Relaxed structures: PbZr0.75Sn0.25O3/LaScO3 on Ba0.5Sr0.5Zr0.5Sn0.5O3(001)

Each layer is strained to the substrate's lattice, and an alloy is one ordered cell. In a superlattice, the layers' middles were held while the interfaces relaxed.

Bulk PbZr0.75Sn0.25O3, strained in its (001) plane, started from a⁻a⁻c⁻ tilts (PbZr0.75Sn0.25O3), relaxed in r2SCAN:
{"group": "P-1", "cell": {"a": 5.831, "b": 5.831, "c": 8.22, "alpha": 90.02, "beta": 90.05, "gamma": 90.0}, "sites": [["O", "2i", 0.0061, 0.9335, 0.2503], ["O", "2i", 0.2125, 0.288, 0.0351], ["O", "2i", 0.2305, 0.2739, 0.4633], ["O", "2i", 0.2727, 0.7692, 0.5371], ["O", "2i", 0.2881, 0.7881, 0.9655], ["O", "2i", 0.4931, 0.4335, 0.7479], ["Pb", "2i", 0.011, 0.5063, 0.7475], ["Pb", "2i", 0.4896, 0.0079, 0.2518], ["Sn", "1h", 0.5, 0.5, 0.5], ["Zr", "1a", 0, 0, 0], ["Zr", "1b", 0, 0, 0.5], ["Zr", "1e", 0.5, 0.5, 0]]}

A superlattice of the two layers (11 La, 72 O, 13 Pb, 11 Sc, 3 Sn and 10 Zr atoms), relaxed in r2SCAN:
120
Lattice="5.831 0 0 0 5.831 0 0.0094 -0.0236 48.6909" pbc="T T T"
Sc 0.021 5.773 0.002
O 4.189 1.315 0.465
O 4.548 4.199 0.475
O 0.558 0.186 2.018
La 5.795 2.66 2.015
O 2.367 3.095 2.006
La 2.945 5.602 2.011
O 4.118 1.197 3.6
O 4.635 4.103 3.607
Sc 5.825 -0.002 4.004
Sc 2.93 2.921 4.017
O 1.2 1.735 4.405
O 1.726 4.649 4.402
La 2.871 0.245 6
O 3.505 2.715 6.002
La 0.048 3.161 5.997
O 5.244 5.631 6.001
O 1.202 1.725 7.574
O 1.714 4.64 7.574
Sc 5.831 0 7.991
Sc 2.916 2.915 7.991
O 4.117 1.191 8.408
O 4.629 4.106 8.408
O 0.589 0.2 9.989
La 5.783 2.67 9.989
O 2.327 3.116 9.989
La 2.963 5.586 9.989
O 4.117 1.191 11.57
O 4.629 4.106 11.57
Sc 5.831 0 11.987
Sc 2.916 2.916 11.987
O 1.202 1.725 12.404
O 1.714 4.64 12.404
La 2.868 0.245 13.985
O 3.504 2.715 13.985
La 0.048 3.161 13.985
O 5.242 5.631 13.985
O 1.196 1.728 15.56
O 1.714 4.642 15.567
Sc 5.825 0.004 15.978
Sc 2.917 2.91 15.978
O 4.106 1.182 16.387
O 4.626 4.108 16.399
O 0.581 0.2 17.968
La 5.788 2.683 17.987
O 2.341 3.105 17.97
La 2.954 5.57 17.973
O 4.115 1.209 19.539
O 4.613 4.113 19.594
Sc 5.827 0.016 19.953
Sc 2.889 2.88 19.967
O 1.114 1.79 20.309
O 1.656 4.595 20.305
Pb 2.862 0.103 21.865
La 0.017 3.179 21.908
O 3.444 2.87 22.011
O 5.382 5.647 22.002
O 1.209 1.692 23.633
O 1.557 4.486 23.643
Zr 5.821 0.081 24.008
Zr 2.911 2.957 24.013
O 4.144 1.238 24.326
O 4.591 4.136 24.27
Pb 2.997 0.212 26.149
O 2.584 2.792 26.111
Pb 5.769 3.16 26.101
O 0.321 5.673 26.082
O 4.247 1.345 27.887
O 4.47 4.251 27.861
Zr 0.021 0.046 28.15
Sn 2.917 2.941 28.153
O 1.411 1.526 28.439
O 1.545 4.43 28.463
Pb 2.889 0.105 30.186
O 3.31 2.854 30.186
Pb 0.035 3.076 30.189
O 5.446 5.713 30.194
O 1.243 1.667 31.966
O 1.679 4.579 31.961
Zr 5.835 -0.009 32.251
Zr 2.919 2.906 32.251
O 4.159 1.234 32.541
O 4.595 4.145 32.536
O 0.394 0.024 34.309
Pb 5.789 2.841 34.321
O 2.53 2.949 34.324
Pb 2.956 5.749 34.326
O 4.236 1.328 36.058
O 4.493 4.225 36.055
Zr 5.836 -0.013 36.361
Sn 2.921 2.903 36.361
O 1.348 1.581 36.667
O 1.606 4.477 36.664
Pb 2.885 0.056 38.395
O 3.311 2.857 38.398
Pb 0.052 2.964 38.401
O 5.447 5.781 38.413
O 1.219 1.688 40.191
O 1.688 4.595 40.193
Zr 2.928 2.896 40.464
Zr 5.828 5.794 40.466
O 4.16 1.235 40.749
O 4.574 4.162 40.742
O 0.381 0.132 42.526
Pb 5.833 2.67 42.535
O 2.528 2.957 42.525
Pb 2.945 5.696 42.534
O 4.296 1.389 44.263
O 4.415 4.291 44.294
Sn 2.921 2.875 44.55
Zr 5.81 5.746 44.585
O 1.358 1.579 44.836
O 1.596 4.474 44.816
O 5.539 0.174 46.636
Pb 0.071 2.59 46.598
O 3.218 3.023 46.604
Pb 2.845 5.597 46.589
O 1.201 1.748 48.503
O 1.788 4.672 48.493
Zr 2.924 2.857 48.657
